Relaxed structures: Nb4Pt

Films of Nb4Pt with (100) faces were cut to different thicknesses. Each has the bulk's composition, and bare surfaces. The in-plane lattice was held at the bulk's, and all atoms relaxed.

Nb4Pt (Fmmm), relaxed in PBEsol:
{"group": "Fmmm", "cell": {"a": 3.449, "b": 4.336, "c": 22.666}, "sites": [["Nb", "8i", 0, 0, 0.1974], ["Nb", "8i", 0, 0, 0.4059], ["Pt", "4a", 0, 0, 0]]}

The (100) surface of Nb4Pt (Fmmm), 3.4 Å film, relaxed in r2SCAN:
10
Lattice="4.3593 0 0 -2.1796 11.415 0 0 0 14.7245" pbc="T T F"
Pt 2.18 0 6.529
Nb 0 1.933 6.487
Nb 2.18 9.482 6.487
Nb 2.18 4.367 6.844
Nb 0 7.048 6.844
Nb 0 4.367 7.881
Nb 2.18 7.048 7.881
Pt 0 0 8.196
Nb 2.18 1.933 8.237
Nb 0 9.482 8.237

The (100) surface of Nb4Pt (Fmmm), 3.4 Å film, relaxed in PBEsol:
10
Lattice="4.3364 0 0 -2.1682 11.3326 0 0 0 14.7245" pbc="T T F"
Nb 0 1.935 6.488
Nb 2.168 9.398 6.488
Pt 2.168 0 6.551
Nb 2.168 4.336 6.838
Nb 0 6.996 6.838
Nb 0 4.336 7.887
Nb 2.168 6.996 7.887
Pt 0 0 8.174
Nb 2.168 1.935 8.237
Nb 0 9.398 8.237

The (100) surface of Nb4Pt (Fmmm), 5.2 Å film, relaxed in r2SCAN:
15
Lattice="4.3593 0 0 -2.1796 11.415 0 0 0 16.449" pbc="T T F"
Pt 2.18 0 6.369
Nb 0 2.056 6.618
Nb 2.18 9.359 6.618
Nb 2.18 4.464 6.751
Nb 0 6.951 6.751
Pt 0 0 8.224
Nb 2.18 2.028 8.224
Nb 0 4.44 8.224
Nb 2.18 6.975 8.224
Nb 0 9.387 8.224
Nb 2.18 4.464 9.698
Nb 0 6.951 9.698
Nb 0 2.056 9.831
Nb 2.18 9.359 9.831
Pt 2.18 0 10.08

The (100) surface of Nb4Pt (Fmmm), 5.2 Å film, relaxed in PBEsol:
15
Lattice="4.3364 0 0 -2.1682 11.3326 0 0 0 16.449" pbc="T T F"
Pt 2.168 0 6.41
Nb 0 2.077 6.63
Nb 2.168 9.256 6.63
Nb 2.168 4.429 6.756
Nb 0 6.903 6.756
Pt 0 0 8.224
Nb 2.168 2.024 8.224
Nb 0 4.419 8.224
Nb 2.168 6.914 8.224
Nb 0 9.308 8.224
Nb 2.168 4.429 9.693
Nb 0 6.903 9.693
Nb 0 2.077 9.819
Nb 2.168 9.256 9.819
Pt 2.168 0 10.039

The (100) surface of Nb4Pt (Fmmm), 6.9 Å film, relaxed in r2SCAN:
20
Lattice="4.3593 0 0 -2.1796 11.415 0 0 0 18.1735" pbc="T T F"
Pt 2.18 0 6.424
Nb 0 2.192 6.55
Nb 2.18 4.317 6.646
Nb 0 7.098 6.646
Nb 2.18 9.223 6.55
Pt 0 0 8.067
Nb 2.18 2.057 8.214
Nb 0 9.358 8.214
Nb 0 4.492 8.262
Nb 2.18 6.923 8.262
Nb 2.18 4.492 9.911
Nb 0 6.923 9.911
Nb 0 2.057 9.96
Nb 2.18 9.358 9.96
Pt 2.18 0 10.106
Nb 0 4.317 11.527
Nb 2.18 7.098 11.527
Nb 2.18 2.192 11.623
Nb 0 9.223 11.623
Pt 0 0 11.75

The (100) surface of Nb4Pt (Fmmm), 6.9 Å film, relaxed in PBEsol:
20
Lattice="4.3364 0 0 -2.1682 11.3326 0 0 0 18.1735" pbc="T T F"
Pt 2.168 0 6.451
Nb 0 2.186 6.581
Nb 2.168 9.146 6.581
Nb 2.168 4.304 6.677
Nb 0 7.028 6.677
Pt 0 0 8.079
Nb 2.168 2.049 8.222
Nb 0 9.284 8.222
Nb 0 4.463 8.274
Nb 2.168 6.87 8.274
Nb 2.168 4.463 9.9
Nb 0 6.87 9.9
Nb 0 2.049 9.952
Nb 2.168 9.284 9.952
Pt 2.168 0 10.095
Nb 0 4.304 11.496
Nb 2.168 7.028 11.496
Nb 2.168 2.186 11.593
Nb 0 9.146 11.593
Pt 0 0 11.722
